Relaxed structures from a DFT study of In on Ge's site in free-standing monolayer GeS (puckered)

They can include metastable forms and reference structures, such as a clean host or a free molecule. Learned potentials proposed many of the starting structures, and made any amorphous part.

A slab (Ge49InS50, charge +2, net moment 1 μB), relaxed in r2SCAN+rVV10:
100
Lattice="17.6653 0 0 0 23.0312 0 0 0 19" pbc="T T F"
S 1.767 3.16 7.811
Ge 3.673 4.685 7.95
Ge 17.527 4.686 7.951
Ge 7.133 4.589 8.147
Ge 14.068 4.589 8.147
Ge 10.6 4.589 8.207
Ge 7.067 22.938 8.318
Ge 10.6 22.905 8.304
Ge 14.133 22.938 8.318
S 5.349 2.991 8.393
S 15.851 2.991 8.394
Ge 0.002 9.186 8.405
Ge 3.533 9.185 8.405
Ge 7.039 9.213 8.434
Ge 14.161 9.212 8.434
Ge 10.6 9.269 8.402
Ge 3.538 23.018 8.407
Ge 17.661 23.018 8.407
S 8.858 2.976 8.529
S 12.342 2.976 8.53
Ge 10.6 13.743 8.537
Ge 0.004 13.78 8.539
Ge 3.53 13.78 8.539
Ge 7.057 13.766 8.535
Ge 14.142 13.766 8.535
Ge 0.011 18.371 8.536
Ge 3.523 18.371 8.536
Ge 7.05 18.361 8.518
Ge 10.6 18.359 8.51
Ge 14.15 18.361 8.518
S 1.767 7.541 8.613
S 8.837 7.643 8.634
S 12.363 7.643 8.635
S 5.281 7.551 8.672
S 15.919 7.55 8.673
S 8.821 21.342 8.727
S 12.378 21.342 8.727
S 1.767 12.17 8.829
S 5.295 12.166 8.839
S 8.821 12.152 8.849
S 12.379 12.152 8.849
S 15.905 12.166 8.839
S 5.262 21.418 8.791
S 15.937 21.417 8.791
S 1.767 21.464 8.835
S 1.767 16.771 8.884
S 5.289 16.774 8.879
S 8.826 16.78 8.871
S 12.373 16.78 8.871
S 15.911 16.774 8.879
In 1.767 2.63 10.216
S 0.095 4.999 10.366
S 3.441 5 10.365
S 7.095 5.248 10.492
S 14.105 5.248 10.493
S 10.6 5.286 10.525
S 10.6 0.696 10.572
S 14.117 0.75 10.571
S 7.082 0.751 10.571
S 3.569 0.962 10.685
S 17.63 0.961 10.685
S 0.012 9.787 10.732
S 3.522 9.787 10.733
S 10.6 9.818 10.749
Ge 5.42 2.464 10.77
Ge 15.779 2.463 10.771
Ge 1.768 6.681 10.837
S 7.047 9.788 10.769
S 14.153 9.788 10.77
S 7.065 14.455 10.846
S 10.6 14.453 10.84
S 14.134 14.455 10.846
S 0.008 19.129 10.833
S 3.526 19.129 10.833
S 7.054 19.135 10.807
S 10.6 19.131 10.795
S 14.146 19.135 10.807
Ge 8.864 2.316 10.857
Ge 12.336 2.315 10.858
Ge 5.27 6.695 10.901
Ge 15.931 6.695 10.901
Ge 8.842 6.87 10.91
Ge 12.358 6.87 10.91
S 0.002 14.452 10.855
S 3.532 14.452 10.855
Ge 1.767 11.394 11.109
Ge 5.276 11.391 11.121
Ge 8.817 11.393 11.136
Ge 12.383 11.393 11.136
Ge 15.924 11.392 11.121
Ge 1.767 20.735 11.146
Ge 5.289 20.734 11.117
Ge 8.829 20.735 11.065
Ge 12.371 20.735 11.065
Ge 15.91 20.734 11.117
Ge 1.767 16.054 11.189
Ge 5.294 16.054 11.183
Ge 8.83 16.05 11.173
Ge 12.37 16.05 11.173
Ge 15.906 16.054 11.183

A slab (Ge49InS50, charge +1), relaxed in r2SCAN+rVV10:
100
Lattice="17.6653 0 0 0 23.0312 0 0 0 19" pbc="T T F"
S 1.767 3.158 7.81
Ge 3.678 4.68 7.977
Ge 17.522 4.681 7.978
Ge 7.141 4.594 8.179
Ge 10.6 4.597 8.24
Ge 14.059 4.594 8.179
Ge 7.073 22.935 8.314
Ge 10.6 22.905 8.301
Ge 14.126 22.934 8.314
S 5.353 2.985 8.39
S 15.847 2.985 8.39
Ge 0.001 9.173 8.44
Ge 3.533 9.173 8.44
Ge 10.6 9.274 8.435
Ge 3.541 23.011 8.402
Ge 17.658 23.011 8.402
S 8.86 2.969 8.533
S 12.34 2.969 8.534
Ge 7.039 9.208 8.47
Ge 14.161 9.208 8.471
Ge 7.052 18.345 8.521
Ge 10.6 18.347 8.511
Ge 14.148 18.345 8.521
Ge 0.01 18.35 8.54
Ge 3.525 18.351 8.541
S 1.767 7.526 8.639
S 8.837 7.633 8.648
S 12.363 7.634 8.648
Ge 10.6 13.739 8.566
Ge 0.003 13.766 8.57
Ge 3.531 13.766 8.57
Ge 7.058 13.759 8.565
Ge 14.141 13.759 8.565
S 5.28 7.535 8.693
S 15.92 7.534 8.692
S 8.821 21.324 8.691
S 12.378 21.323 8.691
S 5.261 21.406 8.764
S 15.939 21.405 8.764
S 1.767 21.454 8.81
S 1.767 12.15 8.851
S 5.293 12.148 8.858
S 8.819 12.133 8.86
S 12.381 12.133 8.86
S 15.907 12.148 8.858
S 1.767 16.749 8.883
S 5.286 16.751 8.876
S 8.824 16.754 8.862
S 12.375 16.754 8.862
S 15.913 16.751 8.876
In 1.767 2.614 10.212
S 0.096 4.975 10.388
S 3.44 4.976 10.387
S 7.096 5.234 10.525
S 14.104 5.234 10.526
S 7.082 0.726 10.571
S 10.6 0.668 10.574
S 14.118 0.725 10.571
S 10.6 5.274 10.56
S 3.568 0.945 10.683
S 17.631 0.944 10.683
Ge 5.427 2.443 10.762
Ge 15.773 2.443 10.762
S 0.012 9.769 10.763
S 3.522 9.769 10.764
S 7.046 9.773 10.804
S 10.6 9.805 10.784
S 14.154 9.772 10.804
S 0.009 19.123 10.83
S 3.525 19.124 10.83
S 7.052 19.125 10.805
S 10.6 19.119 10.793
S 14.147 19.124 10.805
Ge 8.868 2.298 10.858
Ge 12.332 2.298 10.858
Ge 1.768 6.657 10.855
Ge 5.273 6.684 10.916
Ge 15.927 6.684 10.915
Ge 8.844 6.871 10.921
Ge 12.355 6.871 10.921
S 0.003 14.44 10.881
S 3.531 14.439 10.881
S 7.063 14.443 10.871
S 10.6 14.44 10.865
S 14.136 14.443 10.871
Ge 8.831 20.737 11.032
Ge 12.368 20.737 11.032
Ge 1.767 11.381 11.126
Ge 5.277 11.384 11.136
Ge 8.818 11.394 11.147
Ge 12.381 11.393 11.147
Ge 15.923 11.384 11.137
Ge 1.767 20.732 11.121
Ge 5.293 20.732 11.09
Ge 15.906 20.731 11.09
Ge 1.767 16.05 11.19
Ge 5.296 16.052 11.182
Ge 8.832 16.054 11.168
Ge 12.368 16.055 11.168
Ge 15.904 16.052 11.182

A slab (Ge49InS50, charge +1, net moment 2 μB), relaxed in r2SCAN+rVV10:
100
Lattice="17.6653 0 0 0 23.0312 0 0 0 19" pbc="T T F"
Ge 3.589 4.595 8.099
Ge 17.611 4.595 8.098
Ge 7.068 4.545 8.163
Ge 14.132 4.546 8.162
Ge 10.6 4.569 8.162
Ge 0.002 9.169 8.165
Ge 3.532 9.169 8.165
Ge 7.062 9.185 8.169
Ge 10.6 9.19 8.158
Ge 14.138 9.186 8.168
Ge 0.004 13.791 8.202
Ge 3.53 13.791 8.203
Ge 7.059 13.787 8.197
Ge 10.6 13.784 8.196
Ge 14.14 13.786 8.196
Ge 0.007 18.404 8.237
Ge 3.527 18.404 8.237
Ge 7.063 18.377 8.207
Ge 10.6 18.36 8.191
Ge 14.137 18.377 8.206
Ge 7.076 22.965 8.198
Ge 10.6 22.956 8.18
Ge 14.124 22.965 8.197
Ge 3.552 0.004 8.329
Ge 17.648 0.004 8.328
S 1.767 3.055 8.302
S 5.311 2.95 8.509
S 8.844 2.967 8.497
S 12.355 2.967 8.497
S 15.889 2.95 8.508
S 1.767 7.555 8.471
S 5.302 7.577 8.489
S 8.834 7.59 8.473
S 12.366 7.59 8.473
S 15.897 7.577 8.488
S 1.767 12.186 8.505
S 5.295 12.184 8.505
S 8.829 12.187 8.504
S 12.37 12.187 8.504
S 15.905 12.184 8.504
S 1.767 16.797 8.55
S 5.289 16.791 8.536
S 8.828 16.768 8.519
S 12.372 16.768 8.519
S 15.911 16.79 8.535
S 5.302 21.386 8.55
S 8.838 21.359 8.511
S 12.362 21.359 8.51
S 15.897 21.386 8.549
S 1.767 21.446 8.626
S 0.006 5.237 10.431
S 3.528 5.237 10.432
S 10.6 0.646 10.478
S 7.121 0.655 10.492
S 14.079 0.655 10.491
S 7.076 5.285 10.461
S 10.6 5.295 10.46
S 14.123 5.286 10.46
S 0.005 9.863 10.47
S 3.53 9.863 10.47
S 7.065 9.872 10.477
S 10.6 9.878 10.466
S 14.135 9.872 10.476
S 0.002 14.475 10.511
S 3.533 14.475 10.511
S 7.063 14.474 10.503
S 10.6 14.471 10.501
S 14.137 14.474 10.502
S 3.537 19.094 10.546
S 7.074 19.071 10.512
S 10.6 19.061 10.496
S 14.126 19.071 10.511
S 17.662 19.094 10.546
S 3.652 0.654 10.645
S 17.548 0.654 10.644
Ge 5.385 2.27 10.837
Ge 8.861 2.256 10.802
Ge 12.339 2.256 10.801
Ge 15.814 2.27 10.835
In 1.767 2.405 10.786
Ge 1.767 6.847 10.766
Ge 5.297 6.856 10.785
Ge 8.835 6.891 10.775
Ge 12.365 6.891 10.775
Ge 15.902 6.857 10.784
Ge 1.767 11.464 10.803
Ge 5.292 11.465 10.803
Ge 8.831 11.471 10.804
Ge 12.369 11.471 10.804
Ge 15.907 11.466 10.803
Ge 1.767 16.074 10.845
Ge 5.297 16.075 10.835
Ge 8.831 16.07 10.823
Ge 12.368 16.07 10.822
Ge 15.902 16.075 10.834
Ge 8.841 20.665 10.817
Ge 12.359 20.665 10.817
Ge 15.883 20.684 10.849
Ge 1.767 20.689 10.902
Ge 5.317 20.683 10.85

A slab (Ge49InS50, net moment 1 μB), relaxed in r2SCAN+rVV10:
100
Lattice="17.6653 0 0 0 23.0312 0 0 0 19" pbc="T T F"
Ge 7.073 4.541 8.134
Ge 14.128 4.541 8.133
Ge 3.592 4.587 8.067
Ge 10.6 4.563 8.133
Ge 17.607 4.585 8.066
S 1.767 3.043 8.245
Ge 0.002 9.175 8.207
Ge 3.532 9.176 8.208
Ge 7.06 9.196 8.208
Ge 10.6 9.205 8.192
Ge 14.14 9.196 8.207
Ge 7.077 22.933 8.199
Ge 10.601 22.922 8.182
Ge 14.124 22.933 8.2
Ge 0.005 13.786 8.286
Ge 3.529 13.785 8.286
Ge 7.058 13.783 8.275
Ge 10.6 13.783 8.27
Ge 14.142 13.784 8.274
Ge 10.6 18.347 8.267
Ge 0.008 18.389 8.321
Ge 3.527 18.388 8.32
Ge 7.061 18.362 8.285
Ge 14.139 18.363 8.285
Ge 3.552 23.004 8.333
Ge 17.647 23.005 8.335
S 8.845 2.948 8.443
S 12.355 2.948 8.443
S 5.312 2.934 8.451
S 15.887 2.932 8.451
S 1.767 7.552 8.476
S 5.3 7.574 8.489
S 8.833 7.59 8.463
S 12.367 7.59 8.462
S 15.899 7.573 8.487
S 8.837 21.322 8.524
S 12.363 21.322 8.525
S 1.767 12.172 8.568
S 5.293 12.171 8.563
S 8.828 12.175 8.554
S 12.372 12.175 8.553
S 15.907 12.171 8.562
S 8.827 16.748 8.582
S 12.373 16.749 8.583
S 1.767 16.777 8.625
S 5.286 16.77 8.608
S 15.914 16.771 8.608
S 1.767 21.416 8.647
S 5.299 21.354 8.571
S 15.9 21.354 8.572
S 0.005 5.202 10.4
S 3.528 5.202 10.401
S 7.079 5.255 10.436
S 10.6 5.267 10.434
S 14.121 5.255 10.435
S 10.601 0.643 10.465
S 7.119 0.654 10.478
S 14.081 0.655 10.479
S 0.004 9.831 10.52
S 3.53 9.832 10.521
S 7.066 9.842 10.524
S 10.6 9.849 10.51
S 14.134 9.842 10.522
S 3.649 0.662 10.635
S 17.55 0.663 10.636
S 10.6 14.45 10.578
S 0.002 14.454 10.597
S 3.532 14.454 10.597
S 7.063 14.452 10.584
S 14.137 14.452 10.584
S 3.537 19.091 10.62
S 7.075 19.064 10.58
S 10.6 19.055 10.563
S 14.125 19.064 10.581
S 17.662 19.091 10.621
In 1.767 2.416 10.733
Ge 5.387 2.282 10.782
Ge 8.863 2.265 10.752
Ge 12.338 2.265 10.752
Ge 15.812 2.284 10.783
Ge 1.766 6.81 10.754
Ge 5.3 6.825 10.772
Ge 15.9 6.826 10.771
Ge 8.837 6.867 10.755
Ge 12.364 6.867 10.754
Ge 8.833 11.449 10.845
Ge 12.367 11.449 10.844
Ge 8.842 20.674 10.842
Ge 12.358 20.674 10.843
Ge 1.767 11.435 10.855
Ge 5.294 11.439 10.851
Ge 15.905 11.438 10.85
Ge 1.767 16.059 10.917
Ge 5.299 16.06 10.904
Ge 8.833 16.058 10.884
Ge 12.367 16.058 10.885
Ge 15.901 16.06 10.904
Ge 1.767 20.698 10.934
Ge 5.321 20.69 10.882
Ge 15.879 20.691 10.884

A slab (Ge49InS50, charge +1), relaxed in HSE06:
100
Lattice="17.7165 0 0 0 23.2662 0 0 0 19" pbc="T T F"
S 1.772 3.24 7.757
Ge 3.7 4.75 7.93
Ge 17.559 4.751 7.929
Ge 7.166 4.645 8.128
Ge 14.093 4.645 8.128
Ge 10.63 4.645 8.187
S 5.369 3.042 8.34
S 15.891 3.043 8.339
Ge 10.63 23.122 8.298
Ge 7.089 23.154 8.314
Ge 14.172 23.154 8.314
Ge -0.001 9.274 8.429
Ge 3.545 9.273 8.429
Ge 10.63 9.384 8.421
Ge 3.554 23.217 8.402
Ge 17.707 23.218 8.402
S 8.887 3.019 8.487
S 12.373 3.019 8.487
Ge 7.055 9.312 8.456
Ge 14.205 9.313 8.455
S 1.772 7.625 8.609
S 8.86 7.74 8.614
S 12.4 7.74 8.613
Ge 0.003 13.909 8.61
Ge 3.541 13.908 8.611
Ge 7.078 13.901 8.604
Ge 10.63 13.883 8.599
Ge 14.182 13.901 8.603
Ge 0.009 18.526 8.594
Ge 3.535 18.526 8.594
Ge 7.072 18.525 8.572
Ge 10.63 18.53 8.562
Ge 14.188 18.524 8.572
S 5.293 7.63 8.669
S 15.966 7.632 8.668
S 8.844 21.552 8.718
S 12.417 21.552 8.718
S 5.277 21.629 8.804
S 15.984 21.63 8.803
S 1.772 12.291 8.879
S 5.308 12.289 8.886
S 8.845 12.275 8.884
S 12.415 12.275 8.884
S 15.952 12.289 8.885
S 1.772 16.929 8.947
S 5.302 16.932 8.938
S 8.851 16.939 8.924
S 12.41 16.939 8.924
S 15.958 16.931 8.938
S 1.772 21.68 8.857
In 1.773 2.625 10.125
S 0.094 5.041 10.329
S 3.447 5.039 10.33
S 10.63 0.711 10.547
S 7.099 0.782 10.543
S 14.162 0.783 10.542
S 7.118 5.299 10.471
S 10.63 5.348 10.501
S 14.142 5.299 10.47
S 3.583 1.007 10.647
S 17.678 1.008 10.647
Ge 5.445 2.514 10.711
Ge 15.816 2.514 10.711
Ge 8.896 2.348 10.813
Ge 12.365 2.348 10.813
Ge 1.771 6.717 10.808
S 0.011 9.867 10.753
S 3.532 9.867 10.753
S 7.068 9.873 10.79
S 10.63 9.902 10.771
S 14.192 9.874 10.789
S 7.076 19.342 10.844
S 10.63 19.344 10.83
S 14.185 19.342 10.843
Ge 5.284 6.74 10.877
Ge 15.976 6.741 10.876
Ge 8.869 6.941 10.872
Ge 12.391 6.941 10.872
S 0.002 14.587 10.92
S 3.542 14.587 10.92
S 7.086 14.591 10.908
S 10.63 14.589 10.898
S 14.175 14.591 10.907
S 0.007 19.334 10.872
S 3.537 19.334 10.872
Ge 1.772 11.473 11.137
Ge 5.292 11.476 11.146
Ge 15.968 11.476 11.146
Ge 5.311 20.942 11.129
Ge 15.95 20.942 11.129
Ge 8.857 20.962 11.058
Ge 12.404 20.962 11.058
Ge 8.845 11.488 11.154
Ge 12.415 11.488 11.154
Ge 1.772 16.192 11.243
Ge 5.312 16.195 11.234
Ge 8.859 16.2 11.218
Ge 12.402 16.2 11.218
Ge 15.948 16.195 11.234
Ge 1.772 20.936 11.166

A slab (Ge49InS50, charge -1), relaxed in r2SCAN+rVV10:
100
Lattice="17.6653 0 0 0 23.0312 0 0 0 19" pbc="T T F"
Ge 7.055 13.78 7.835
Ge 10.6 13.779 7.826
Ge 14.144 13.78 7.835
Ge 10.6 18.336 7.804
Ge 7.069 18.376 7.834
Ge 14.131 18.376 7.834
Ge 10.6 22.945 7.846
Ge 0.045 4.48 7.936
Ge 3.49 4.48 7.936
Ge 7.011 4.51 7.929
Ge 10.6 4.547 7.894
Ge 14.189 4.51 7.93
Ge 10.6 9.15 7.86
Ge 0.005 9.155 7.881
Ge 3.529 9.156 7.881
Ge 7.061 9.161 7.868
Ge 14.139 9.16 7.868
Ge 0.008 13.787 7.855
Ge 3.527 13.787 7.855
Ge 0.005 18.435 7.891
Ge 3.529 18.435 7.891
Ge 7.076 22.942 7.863
Ge 14.123 22.942 7.864
Ge 3.545 0.003 8.038
Ge 17.654 0.004 8.04
S 5.289 12.175 8.148
S 8.827 12.176 8.129
S 12.372 12.176 8.129
S 15.911 12.175 8.149
S 8.828 16.733 8.099
S 12.372 16.733 8.099
S 5.284 16.79 8.14
S 15.915 16.789 8.14
S 5.323 21.335 8.146
S 8.85 21.327 8.127
S 12.35 21.328 8.127
S 15.876 21.336 8.147
S 8.829 2.947 8.194
S 12.37 2.946 8.194
S 1.767 7.557 8.2
S 5.302 7.567 8.196
S 8.828 7.556 8.179
S 12.371 7.556 8.179
S 15.898 7.567 8.197
S 1.767 12.176 8.161
S 1.767 16.812 8.171
S 1.767 21.401 8.246
S 5.283 2.899 8.283
S 15.917 2.899 8.283
S 1.767 2.963 8.4
S 10.6 0.6 10.147
S 10.6 9.889 10.147
S 0.003 14.491 10.15
S 3.532 14.491 10.149
S 7.061 14.478 10.129
S 10.6 14.465 10.121
S 14.139 14.477 10.129
S 7.088 19.028 10.127
S 10.6 19.002 10.104
S 14.112 19.028 10.127
S 7.132 0.571 10.168
S 14.067 0.572 10.169
S 3.55 5.298 10.23
S 7.066 5.262 10.215
S 10.6 5.257 10.188
S 14.133 5.261 10.215
S 17.65 5.297 10.23
S 0 9.885 10.175
S 3.534 9.885 10.175
S 7.071 9.892 10.159
S 14.129 9.892 10.159
S 3.548 19.094 10.19
S 17.652 19.093 10.19
S 3.641 0.487 10.331
S 17.558 0.486 10.333
Ge 8.836 11.498 10.433
Ge 12.364 11.498 10.433
Ge 5.303 16.099 10.433
Ge 8.835 16.082 10.404
Ge 12.365 16.082 10.405
Ge 15.897 16.099 10.434
Ge 8.851 20.622 10.422
Ge 12.349 20.622 10.422
Ge 5.337 20.697 10.446
Ge 15.863 20.697 10.446
Ge 8.844 2.197 10.476
Ge 12.356 2.197 10.477
Ge 1.767 6.879 10.517
Ge 5.309 6.883 10.51
Ge 8.831 6.859 10.484
Ge 12.368 6.859 10.484
Ge 15.891 6.883 10.511
Ge 1.767 11.49 10.464
Ge 5.301 11.493 10.452
Ge 15.899 11.493 10.452
Ge 1.767 16.104 10.455
Ge 1.767 20.71 10.517
Ge 5.315 2.107 10.573
Ge 15.884 2.107 10.573
In 1.767 2.396 11.196

A slab (Ge49InS50, charge -1), relaxed in HSE06:
100
Lattice="17.7165 0 0 0 23.2662 0 0 0 19" pbc="T T F"
Ge 0.006 13.922 7.843
Ge 3.538 13.922 7.843
Ge 7.077 13.914 7.827
Ge 10.63 13.913 7.82
Ge 14.183 13.914 7.827
Ge 7.091 18.547 7.825
Ge 10.63 18.503 7.792
Ge 14.17 18.547 7.825
Ge 7.1 23.145 7.847
Ge 10.63 23.146 7.824
Ge 14.16 23.146 7.847
Ge 0.043 4.505 7.93
Ge 3.501 4.504 7.929
Ge 7.024 4.528 7.921
Ge 14.236 4.529 7.921
Ge 10.63 4.572 7.882
Ge 0.002 9.243 7.865
Ge 3.541 9.243 7.865
Ge 7.083 9.245 7.857
Ge 10.63 9.234 7.851
Ge 14.177 9.245 7.857
Ge 0.004 18.613 7.887
Ge 3.54 18.613 7.887
Ge 3.563 23.248 8.046
Ge 17.697 23.249 8.047
S 1.772 12.312 8.147
S 5.305 12.309 8.136
S 8.853 12.309 8.121
S 12.407 12.309 8.121
S 15.955 12.31 8.136
S 8.853 16.901 8.087
S 12.408 16.901 8.087
S 5.298 16.965 8.13
S 15.962 16.964 8.131
S 5.341 21.542 8.134
S 8.876 21.528 8.109
S 12.384 21.529 8.109
S 15.919 21.542 8.135
S 8.854 2.972 8.186
S 12.406 2.972 8.186
S 1.772 7.648 8.185
S 8.854 7.64 8.172
S 12.405 7.641 8.172
S 5.318 7.654 8.187
S 15.942 7.654 8.187
S 1.772 16.99 8.163
S 1.772 21.619 8.243
S 5.295 2.918 8.289
S 15.965 2.918 8.291
S 1.771 2.997 8.401
S 7.163 0.558 10.146
S 10.63 0.593 10.117
S 14.097 0.559 10.147
S 7.09 10.002 10.139
S 10.63 9.999 10.13
S 14.17 10.003 10.139
S 0.003 14.644 10.13
S 3.541 14.644 10.13
S 7.08 14.631 10.114
S 10.63 14.618 10.109
S 14.18 14.631 10.114
S 7.11 19.216 10.113
S 10.63 19.187 10.086
S 14.15 19.216 10.113
S 7.084 5.32 10.194
S 10.63 5.311 10.167
S 14.175 5.321 10.194
S 3.557 5.366 10.208
S 17.704 5.366 10.21
S 0 9.998 10.151
S 3.543 9.998 10.151
S 3.558 19.289 10.179
S 17.702 19.289 10.179
S 3.672 0.46 10.337
S 17.589 0.459 10.338
Ge 1.772 11.601 10.441
Ge 5.315 11.603 10.432
Ge 8.861 11.607 10.417
Ge 12.399 11.607 10.417
Ge 15.945 11.604 10.432
Ge 8.86 16.236 10.387
Ge 12.4 16.236 10.387
Ge 1.772 16.256 10.438
Ge 5.317 16.252 10.417
Ge 15.943 16.252 10.417
Ge 8.878 20.81 10.399
Ge 12.383 20.81 10.4
Ge 5.356 20.891 10.43
Ge 15.905 20.891 10.429
Ge 8.873 2.189 10.455
Ge 12.387 2.189 10.456
Ge 1.772 6.947 10.494
Ge 5.325 6.944 10.492
Ge 8.856 6.913 10.466
Ge 12.403 6.913 10.466
Ge 15.935 6.944 10.492
Ge 1.772 20.906 10.505
Ge 5.343 2.089 10.568
Ge 15.918 2.088 10.568
In 1.77 2.383 11.209

A slab (Ge49InS50, charge -2, net moment 1 μB), relaxed in r2SCAN+rVV10:
100
Lattice="17.6653 0 0 0 23.0312 0 0 0 19" pbc="T T F"
Ge 0.004 13.779 7.847
Ge 3.53 13.779 7.847
Ge 7.061 13.773 7.826
Ge 10.6 13.772 7.813
Ge 14.139 13.773 7.826
Ge 10.6 18.323 7.798
Ge 7.076 18.363 7.831
Ge 14.124 18.363 7.831
Ge 7.018 4.517 7.943
Ge 14.181 4.517 7.944
Ge 10.6 4.555 7.907
Ge 0.002 9.16 7.883
Ge 3.532 9.161 7.883
Ge 7.066 9.167 7.869
Ge 10.6 9.157 7.86
Ge 14.134 9.167 7.869
Ge 0.002 18.422 7.892
Ge 3.533 18.422 7.892
Ge 7.084 22.936 7.874
Ge 10.6 22.938 7.853
Ge 14.116 22.937 7.874
Ge 0.039 4.487 7.952
Ge 3.495 4.487 7.952
Ge 3.551 0.006 8.058
Ge 17.649 0.007 8.058
S 8.829 12.176 8.134
S 12.37 12.175 8.134
S 8.831 16.728 8.106
S 12.369 16.728 8.106
S 5.288 16.786 8.145
S 15.912 16.785 8.145
S 8.852 21.327 8.144
S 12.348 21.327 8.143
S 8.832 2.957 8.217
S 12.367 2.957 8.216
S 1.767 7.566 8.213
S 5.305 7.577 8.209
S 8.83 7.567 8.192
S 12.369 7.567 8.192
S 15.894 7.577 8.21
S 1.767 12.176 8.163
S 5.292 12.174 8.151
S 15.907 12.174 8.151
S 1.767 16.807 8.175
S 5.325 21.341 8.166
S 15.874 21.342 8.166
S 5.288 2.911 8.306
S 15.911 2.911 8.306
S 1.767 21.412 8.266
S 1.767 2.972 8.422
S 7.064 14.472 10.134
S 10.6 14.461 10.127
S 14.136 14.472 10.134
S 7.091 19.021 10.137
S 10.6 18.995 10.115
S 14.109 19.021 10.136
S 7.137 0.576 10.186
S 10.6 0.603 10.165
S 14.062 0.577 10.185
S 3.551 5.31 10.242
S 7.069 5.278 10.232
S 10.6 5.273 10.208
S 14.129 5.278 10.233
S 17.649 5.31 10.243
S -0.001 9.894 10.182
S 3.535 9.894 10.182
S 7.073 9.901 10.169
S 10.6 9.898 10.159
S 14.127 9.901 10.169
S 0.001 14.485 10.152
S 3.534 14.485 10.151
S 3.548 19.087 10.197
S 17.651 19.087 10.197
S 3.646 0.499 10.352
S 17.554 0.499 10.352
Ge 5.307 16.084 10.449
Ge 8.838 16.068 10.428
Ge 12.362 16.068 10.428
Ge 15.892 16.084 10.449
Ge 8.856 20.605 10.449
Ge 12.345 20.606 10.449
Ge 8.849 2.196 10.505
Ge 12.351 2.196 10.505
Ge 1.767 6.89 10.532
Ge 5.312 6.896 10.528
Ge 8.834 6.875 10.507
Ge 12.365 6.875 10.507
Ge 15.887 6.895 10.529
Ge 1.767 11.494 10.476
Ge 5.304 11.497 10.467
Ge 8.838 11.503 10.455
Ge 12.361 11.503 10.455
Ge 15.895 11.497 10.467
Ge 1.767 16.089 10.466
Ge 1.767 20.696 10.533
Ge 5.344 20.679 10.466
Ge 15.855 20.679 10.466
Ge 5.327 2.11 10.598
Ge 15.873 2.111 10.598
In 1.767 2.398 11.202

A slab (Ge49InS50, charge +1), relaxed in HSE06:
100
Lattice="17.7165 0 0 0 23.2662 0 0 0 19" pbc="T T F"
S 1.77 3.238 7.776
Ge 3.699 4.747 7.96
Ge 17.558 4.748 7.959
Ge 7.166 4.642 8.159
Ge 10.63 4.642 8.218
Ge 14.093 4.642 8.158
Ge 7.09 23.146 8.303
Ge 10.631 23.115 8.287
Ge 14.172 23.148 8.305
S 5.369 3.037 8.358
S 15.89 3.038 8.358
Ge 3.555 23.209 8.39
Ge 17.708 23.212 8.392
S 8.887 3.013 8.505
S 12.373 3.013 8.505
Ge -0.001 9.257 8.466
Ge 3.544 9.255 8.467
Ge 7.055 9.294 8.494
Ge 14.203 9.297 8.491
Ge 10.629 9.366 8.458
Ge 7.073 18.503 8.543
Ge 10.631 18.509 8.534
Ge 14.189 18.503 8.544
Ge 0.003 13.881 8.611
Ge 3.541 13.881 8.612
Ge 7.078 13.874 8.605
Ge 10.629 13.857 8.6
Ge 14.182 13.875 8.604
Ge 0.009 18.504 8.565
Ge 3.535 18.504 8.564
S 1.771 7.608 8.651
S 5.292 7.613 8.712
S 15.965 7.618 8.709
S 8.86 7.722 8.656
S 12.399 7.723 8.655
S 8.845 21.541 8.695
S 12.418 21.542 8.695
S 5.278 21.618 8.779
S 15.985 21.62 8.782
S 1.772 21.67 8.834
S 1.772 12.266 8.895
S 5.308 12.264 8.902
S 8.845 12.251 8.9
S 12.414 12.252 8.9
S 15.952 12.265 8.901
S 1.772 16.908 8.922
S 5.303 16.911 8.914
S 8.851 16.918 8.9
S 12.41 16.918 8.9
S 15.958 16.91 8.914
In 1.777 2.604 10.138
S 0.091 5.024 10.362
S 3.445 5.016 10.363
S 10.631 0.687 10.543
S 7.1 0.757 10.539
S 14.162 0.76 10.54
S 7.117 5.278 10.507
S 10.63 5.329 10.537
S 14.141 5.28 10.505
S 3.585 0.98 10.645
S 17.679 0.986 10.647
Ge 5.446 2.487 10.723
Ge 15.816 2.49 10.724
Ge 8.897 2.321 10.824
Ge 12.365 2.323 10.824
Ge 1.77 6.694 10.847
S 0.011 9.857 10.788
S 3.532 9.857 10.788
S 7.068 9.865 10.825
S 10.63 9.894 10.806
S 14.19 9.866 10.823
S 0.007 19.316 10.842
S 3.538 19.316 10.842
S 7.076 19.324 10.813
S 10.631 19.326 10.8
S 14.185 19.324 10.814
Ge 5.282 6.717 10.916
Ge 15.976 6.721 10.914
Ge 8.868 6.92 10.913
Ge 12.391 6.92 10.913
S 0.002 14.581 10.914
S 3.542 14.581 10.914
S 7.086 14.585 10.902
S 10.63 14.582 10.892
S 14.175 14.585 10.902
Ge 8.857 20.942 11.032
Ge 12.405 20.943 11.033
Ge 1.773 20.917 11.14
Ge 5.311 20.923 11.102
Ge 15.951 20.923 11.104
Ge 1.772 11.466 11.16
Ge 5.292 11.47 11.17
Ge 8.845 11.482 11.177
Ge 12.414 11.483 11.176
Ge 15.967 11.47 11.169
Ge 1.772 16.188 11.224
Ge 5.312 16.192 11.215
Ge 8.858 16.196 11.199
Ge 12.402 16.195 11.199
Ge 15.948 16.191 11.215
